Relaxed surfaces of BrI5Cu6 (Cm)

Miller indices refer to the conventional cell with roughly a = 7.2 Å, b = 12.6 Å, c = 7.2 Å, beta = 109.5°. A slab's termination, or an adsorbate's site, needn't be the most stable one. Unless it was free, the lattice is the bulk crystal's, which may come from another functional.

A (010) slab (2 Br, 12 Cu and 10 I atoms), relaxed in r2SCAN+rVV10 with the first 8 atoms held:
24
Lattice="7.2515 0 0 2.4143 6.8404 0 0 0 24.8242" pbc="T T F"
I 0.005 0.003 11.32
Cu 4.822 0.849 11.312
I 4.828 3.423 11.363
Cu 2.38 4.256 11.402
Cu 1.204 0.926 13.423
Br 1.212 3.414 13.423
Cu 6.142 4.255 13.423
I 6.035 6.836 13.423
I 4.878 3.454 6.881
Br 0.038 0.009 7.119
Cu 5.415 1.236 7.953
Cu 2.947 4.663 7.97
Cu 1.116 0.798 9.126
Cu 5.877 4.167 9.12
I 6.017 6.814 9.204
I 8.419 3.412 9.275
I 4.798 3.378 15.459
Cu 2.293 4.179 15.524
I 9.609 6.81 15.459
Cu 4.67 0.745 15.663
Cu 1.748 1.192 16.734
Cu 6.546 4.662 16.749
I 1.271 3.454 17.748
I 3.661 0.021 17.886

A (101) slab (5 Br, 30 Cu and 25 I atoms), relaxed in r2SCAN+rVV10 with the first 12 atoms held:
60
Lattice="11.8414 0 0 0 12.5653 0 0 0 22.7932" pbc="T T F"
Cu 4.479 0 11.329
I 2.966 2.102 11.39
I 8.879 2.06 11.385
Cu 10.349 4.172 11.387
Cu 4.401 4.262 11.385
Br 2.962 6.283 11.398
I 8.875 6.283 11.39
Cu 4.401 8.304 11.385
Cu 10.349 8.393 11.387
I 2.966 10.463 11.39
I 8.879 10.506 11.385
Cu 10.432 0 11.464
I 2.895 6.283 6.944
I 2.986 2.048 7.017
I 8.757 2.114 7.008
I 2.986 10.518 7.017
I 8.757 10.451 7.008
Br 8.798 6.283 7.189
Cu 9.733 0 8.002
Cu 9.697 4.23 8.003
Cu 9.697 8.336 8.003
Cu 3.999 0 8.089
Cu 3.622 4.207 8.192
Cu 3.622 8.359 8.192
Cu 7.48 2.047 9.216
Cu 1.613 2.163 9.166
Cu 1.789 6.283 9.23
Cu 7.476 6.283 9.216
Cu 1.613 10.402 9.166
Cu 7.48 10.518 9.216
I 0.055 0 9.315
I 0.042 4.239 9.277
I 5.923 4.178 9.305
I 0.042 8.326 9.277
I 5.923 8.387 9.305
Br 5.996 0 9.379
Br 0.049 0 13.437
I 0.13 4.14 13.418
I 0.13 8.425 13.418
I 5.875 0 13.515
I 5.896 4.205 13.511
Cu 1.661 6.283 13.548
I 5.896 8.36 13.511
Cu 1.686 1.908 13.613
Cu 7.456 2.091 13.563
Cu 7.478 6.283 13.57
Cu 7.456 10.474 13.563
Cu 1.686 10.657 13.613
Cu 3.481 0 14.509
Cu 9.842 0 14.694
Cu 9.798 4.248 14.688
Cu 9.798 8.317 14.688
Cu 3.76 4.168 14.85
Cu 3.76 8.398 14.85
Br 8.898 6.283 15.529
I 8.894 2.117 15.689
I 8.894 10.448 15.689
I 2.816 6.283 15.833
I 2.818 2.066 15.875
I 2.818 10.5 15.875

A (13-3) slab (5 Br, 30 Cu and 25 I atoms), relaxed in r2SCAN+rVV10 with the first 12 atoms held:
60
Lattice="12.5645 0 0 4.1913 11.8474 0 0 0 22.8082" pbc="T T F"
Cu 12.55 4.496 11.327
I 6.297 2.935 11.401
I 2.074 2.984 11.436
I 10.473 2.963 11.419
Cu 4.202 4.43 11.417
Cu 8.374 4.453 11.433
Br 6.285 8.892 11.41
I 10.47 8.881 11.406
I 14.65 8.892 11.414
Cu 4.25 10.312 11.408
Cu 8.319 10.324 11.418
Cu 12.554 10.416 11.481
I 10.502 8.736 6.924
I 14.648 8.736 6.928
I 6.291 8.744 6.951
I 2.097 3.003 7.076
I 10.42 2.981 7.142
Br 6.263 2.952 7.329
Cu 8.402 9.696 7.935
Cu 4.185 9.658 7.986
Cu 4.218 3.876 8.121
Cu 8.29 3.899 8.136
Cu 12.551 3.907 8.128
Cu 12.573 9.387 8.282
Cu 2.103 1.619 9.229
Cu 6.236 7.621 9.249
Cu 10.639 7.593 9.181
Cu 14.461 7.613 9.193
Cu 6.298 1.468 9.255
Cu 10.493 1.516 9.251
I 4.231 11.82 9.292
I 8.357 11.821 9.292
I 12.583 11.785 9.273
Br 12.552 5.968 9.366
I 4.126 6.054 9.383
I 8.39 6.074 9.403
Br 8.287 0.124 13.398
I 12.456 0.036 13.463
I 4.299 5.991 13.517
I 12.563 5.968 13.483
I 8.282 11.839 13.508
Cu 1.954 1.578 13.616
Cu 10.239 1.647 13.644
Cu 6.076 1.662 13.613
I 8.392 5.877 13.592
Cu 14.711 7.468 13.609
Cu 10.36 7.561 13.641
Cu 6.446 7.667 13.553
Cu 8.384 9.389 14.398
Cu 4.423 3.689 14.608
Cu 12.809 3.777 14.734
Cu 12.586 9.979 14.681
Cu 8.595 3.581 14.751
Cu 4.215 9.742 14.786
Br 2.316 2.956 15.56
I 14.604 8.902 15.738
I 6.438 2.79 15.848
I 10.735 2.824 15.85
I 6.312 8.835 15.811
I 10.522 8.973 15.751

A (111) slab (3 Br, 18 Cu and 15 I atoms), relaxed in r2SCAN+rVV10 with the first 14 atoms held:
36
Lattice="7.2544 0 0 2.421 10.81 0 0 0 27.6245" pbc="T T F"
I 7.26 3.252 11.801
I 4.808 8.632 11.81
Cu 4.804 3.81 12.408
Cu 2.413 9.263 12.537
I 3.618 1.624 13.131
I 8.495 7.037 13.113
Cu 1.161 2.097 13.81
Cu 6.066 7.561 13.783
Br 0.002 0.002 14.46
I 4.841 5.399 14.453
Cu 4.915 0.532 15.088
Cu 2.411 5.926 15.118
I 1.18 3.767 15.784
I 6.053 9.196 15.775
I 3.528 8.016 7.522
I 2.427 1.224 8.816
I 7.039 6.432 9.056
Cu 3.764 9.714 9.448
Cu 1.838 7.951 9.453
Cu 4.418 7.095 9.739
Br 3.63 4.891 10.528
I 8.305 10.236 10.512
Cu 0.57 1.075 10.553
Cu 1.4 5.721 10.859
Cu 3.02 0.187 11.042
Cu 6.181 4.778 16.549
Cu 3.584 9.939 16.565
Cu 2.35 1.742 16.995
I 4.845 2.233 17.08
I 2.442 7.65 17.11
Cu 7.304 8.251 17.948
Cu 8.087 10.729 17.968
Cu 5.586 10.306 18.13
Br 6.137 6.154 18.417
I 0.895 0.601 18.727
I 7.077 9.691 20.113

A (22-1) slab (4 Br, 24 Cu and 20 I atoms), relaxed in r2SCAN+rVV10 with the first 18 atoms held:
48
Lattice="7.2544 0 0 1.2134 13.8368 0 0 0 26.2929" pbc="T T F"
I 3.632 0.32 10.866
Cu 4.858 11.61 11.264
I 7.287 10.767 11.374
Cu 7.335 8.213 11.773
Br 2.422 7.403 11.911
Cu 2.412 4.959 12.269
I 4.807 4.013 12.444
I 7.245 0.64 12.944
Cu 4.788 1.464 12.88
Cu 1.203 11.931 13.349
I 3.633 11.091 13.467
Cu 3.597 8.522 13.797
I 6.052 7.716 13.97
Cu 6.065 5.169 14.368
I 1.239 4.326 14.479
Cu 1.287 1.771 14.878
Br 3.629 0.962 15.016
Cu 4.832 12.355 15.374
I 7.263 10.418 6.897
I 2.255 6.918 7.586
I 4.831 3.445 7.98
Cu 7.472 8.342 8.344
Br 0.029 0.094 8.795
Cu 2.908 4.844 8.865
Cu 8.225 11.525 9.048
Cu 5.985 10.41 9.074
I 3.458 10.445 9.34
Cu 5.407 1.452 9.419
Cu 3.414 7.802 9.681
I 5.938 7.057 9.887
Cu 5.876 4.32 10.126
I 1.173 3.732 10.35
Cu 1.13 1.148 10.689
I 7.258 11.402 15.542
I 2.368 7.938 15.998
Cu 7.165 8.829 16.039
I 4.81 4.643 16.547
Cu 2.27 5.306 16.641
Cu 1.825 12.809 16.648
I 7.206 1.366 17.061
Cu 4.464 2.118 17.061
Cu 4.134 9.341 17.112
Cu 6.556 6.063 17.706
I 3.828 11.762 17.699
Cu 1.929 2.762 18.035
Br 6.057 8.357 18.12
I 1.234 5.066 18.934
I 3.675 1.525 19.34

A (110) slab (2 Br, 12 Cu and 10 I atoms), relaxed in r2SCAN+rVV10 with the first 8 atoms held:
24
Lattice="7.2515 0 0 1.2072 7.1533 0 0 0 25.5572" pbc="T T F"
I 6.049 0.213 11.141
Cu 7.217 2.507 11.442
I 2.414 2.075 12.156
Cu 3.727 4.282 12.409
Br 6.05 3.88 13.148
Cu 7.217 6.057 13.375
I 2.414 5.693 14.125
Cu 2.407 0.8 14.391
Br 8.427 7.086 7.126
I 3.661 1.75 7.855
Cu 1.159 1.598 8.225
I 7.315 3.717 9.168
Cu 4.777 3.467 9.282
Cu 1.321 6.141 9.258
Cu 3.684 0.857 10.218
I 3.68 5.582 10.197
I 4.913 0.523 15.111
Cu 6.165 2.878 15.39
I 1.333 2.413 16.19
Cu 1.841 7.117 16.323
Cu 2.628 4.788 16.577
Cu 6.81 5.954 16.82
I 5.017 4.166 17.28
I 1.397 5.965 18.555

A (20-1) slab (3 Br, 18 Cu and 15 I atoms), relaxed in r2SCAN+rVV10 with the first 15 atoms held:
36
Lattice="9.365 0 0 -0.9354 9.3182 0 0 0 25.0874" pbc="T T F"
Cu -0.027 8.496 10.711
Cu 3.781 2.326 10.805
Cu 6.493 5.324 10.805
I 1.882 1.132 12.105
Br 4.69 4.229 12.113
I 7.491 7.332 12.105
Cu 2.884 5.863 12.525
Cu 0.007 2.839 12.567
Cu 5.605 9.027 12.567
I 7.493 1.693 13.902
I 0.959 4.827 13.896
I 3.722 7.882 13.896
Cu 5.593 3.412 14.282
Cu 2.748 0.24 14.376
Cu 8.466 6.56 14.376
I 2.917 2.808 8.354
I 5.927 6.135 8.354
Br -0.746 9.147 8.531
Cu 4.218 4.657 9.516
Cu 8.097 1.147 9.743
Cu 1.647 4.246 9.972
Cu 4.37 7.255 9.972
I 5.674 0.524 10.258
I 8.475 3.62 10.258
I 1.896 6.756 10.281
I 3.634 2.405 15.625
I 6.4 5.462 15.625
Br -0.05 8.518 15.569
Cu 4.635 0.16 16.151
Cu 8.48 0.8 16.169
Cu 8.734 4.691 16.151
Cu 1.75 4.131 16.414
Cu 4.494 7.165 16.414
I -0.037 2.749 17.648
I 5.691 9.081 17.648
I 2.598 6.121 17.669
